Relaxed structures from a DFT study of N on O's site in amorphous In2O3

They can include metastable forms and reference structures, such as a clean host or a free molecule. Learned potentials proposed many of the starting structures, and made any amorphous part.

A periodic cell (In72NO107, charge -1), relaxed in HSE06:
180
Lattice="13.4333 0 0 0 13.4333 0 0 0 13.4333" pbc="T T T"
O 11.93 0.419 0.115
O 6.856 3.028 0.203
In 9.92 6.741 0.241
In 1.966 10.782 0.196
In 7.542 1.088 0.368
O 1.075 3.969 0.372
O 5.588 7.384 0.371
In 9.83 10.203 0.414
O 3.948 4.662 0.68
In 12.559 4.794 0.823
In 12.539 11.921 0.864
O 2.971 12.418 0.942
O 11.206 8.357 1.063
O 0.516 9.564 1.12
In 7.959 4.414 1.316
O 1.11 1.426 1.445
In 2.75 2.876 1.376
O 5.955 13.372 1.367
In 7.26 8.342 1.464
O 3.37 9.625 1.543
O 6.008 10.111 1.479
In 10.528 1.238 1.614
O 12.037 2.887 1.698
O 8.411 6.551 1.795
In 7.43 11.765 1.843
O 10.926 5.454 1.972
In 4.891 6.207 2.014
O 0.127 6.466 1.959
O 10.898 11.293 2.009
In 1.891 8.237 2.073
O 8.559 9.897 2.145
O 8.632 0.299 2.16
O 9.18 3.053 2.391
O 6.285 4.803 2.52
O 0.371 12.092 2.526
In 2.085 13.244 2.621
O 3.568 1.448 2.781
O 3.014 6.607 2.766
In 11.635 7.23 2.782
In 4.623 10.512 3.036
O 11.809 0.675 3.203
In 13.405 2.144 3.182
O 1.848 3.532 3.176
O 6.283 7.575 3.284
In 5.286 0.368 3.398
O 6.42 2.093 3.403
In 1.286 5.52 3.437
In 10.732 3.929 3.562
In 10.129 10.085 3.556
O 6.298 11.859 3.639
O 3.577 12.205 3.82
In 8.348 1.594 3.948
O 10.043 7.996 3.94
O 1.354 8.778 4.021
In 8.2 6.81 4.109
In 12.484 12.408 4.117
O 12.744 3.848 4.283
O 1.201 0.869 4.431
In 6.082 3.936 4.396
O 11.976 10.477 4.526
In 3.009 2.357 4.612
O 12.53 7.004 4.582
O 4.537 9.363 4.73
O 10.132 2.253 4.794
O 9.634 5.274 4.783
O 9.048 10.882 5.078
O 4.173 4.039 5.164
In 13.016 8.914 5.258
O 1.557 5.575 5.401
O 6.836 5.626 5.395
O 7.713 0.268 5.459
O 4.59 0.931 5.473
In 5.854 7.903 5.475
In 7.225 11.726 5.542
In 2.698 8.84 5.557
O 7.409 2.944 5.761
In 10.841 6.687 5.858
N 7.888 8.036 6.008
In 3.609 12.286 5.957
O 12.434 13.072 6.157
In 0.229 4.142 6.25
O 1.945 2.729 6.388
In 10.898 1.561 6.514
In 3.289 5.333 6.532
O 3.953 7.359 6.52
O 2.344 10.692 6.484
In 0.676 0.828 6.613
In 8.387 4.481 6.63
In 6.426 1.338 6.676
O 11.249 8.574 6.675
In 9.24 9.602 6.739
O 5.429 11.721 6.653
O 0.881 8.492 6.797
O 12.3 5.552 6.956
O 12.725 2.411 7.081
O 2.528 0.074 7.242
O 9.586 5.973 7.467
O 7.76 11.038 7.506
O 9.885 3.135 7.749
In 3.28 1.885 7.78
O 5.184 2.506 7.913
O 1.536 5.212 7.867
O 10.359 0.269 8.034
In 0.378 6.899 8.011
In 7.771 7.168 8.069
O 10.466 10.912 8.116
O 6.035 8.361 8.3
In 12.054 12.272 8.274
In 1.613 10.075 8.353
In 5.915 10.566 8.403
O 7.463 0.841 8.492
In 11.048 4.8 8.485
O 7.311 5.017 8.566
O 4.083 5.332 8.577
O 0.163 0.352 8.747
O 9.19 8.55 8.691
In 4.111 7.774 8.794
In 11.31 8.872 8.825
O 12.969 10.311 8.854
In 8.918 12.051 8.91
O 3.978 9.964 9.01
O 1.967 8.049 9.12
In 9.33 1.694 9.296
In 5.584 4.079 9.312
O 12.23 6.969 9.317
O 2.202 2.638 9.364
O 12.845 4.136 9.493
In 12.988 2.128 9.631
In 2.284 4.76 9.718
O 1.827 11.392 9.916
O 5.626 12.187 9.852
In 6.322 0.768 10.192
O 7.965 10.688 10.249
O 10.366 4.993 10.476
O 7.747 7.067 10.531
O 12.148 12.469 10.481
O 8.999 13.321 10.549
O 11.106 1.781 10.597
O 5.123 2.428 10.645
In 3.767 11.36 10.645
O 8.397 2.965 10.682
In 8.232 5.054 10.694
O 3.986 7.203 10.843
In 8.755 8.88 10.829
O 10.815 9.212 10.838
In 0.882 12.946 10.814
In 12.448 5.58 10.983
O 1.16 5.926 11.085
In 2.921 1.988 11.231
In 12.431 10.507 11.179
O 6.105 5.027 11.299
In 2.039 8.064 11.264
O 3.097 13.359 11.345
O 0.717 1.548 11.442
O 3.216 4.114 11.504
In 5.912 7.167 11.618
O 0.136 8.857 11.606
O 6.245 9.217 11.841
In 6.892 11.492 11.785
In 10.674 13.343 11.815
In 10.142 3.215 11.959
O 3.002 9.776 12.091
O 6.464 0.26 12.174
O 12.121 3.674 12.483
O 4.92 11.474 12.483
In 5.178 3.601 12.59
O 0.442 11.762 12.594
O 11.14 11.327 12.716
O 11.969 6.37 12.848
O 9.045 4.94 12.919
In 2.303 5.394 12.911
O 8.828 8.464 13.024
O 9.542 1.491 13.134
O 3.826 1.969 13.206
In 13.279 2.044 13.302
In 4.765 9.489 13.297
In 4.455 13.356 13.255
O 1.844 7.347 13.371
In 13.08 8.061 13.423
O 8.256 11.647 13.362
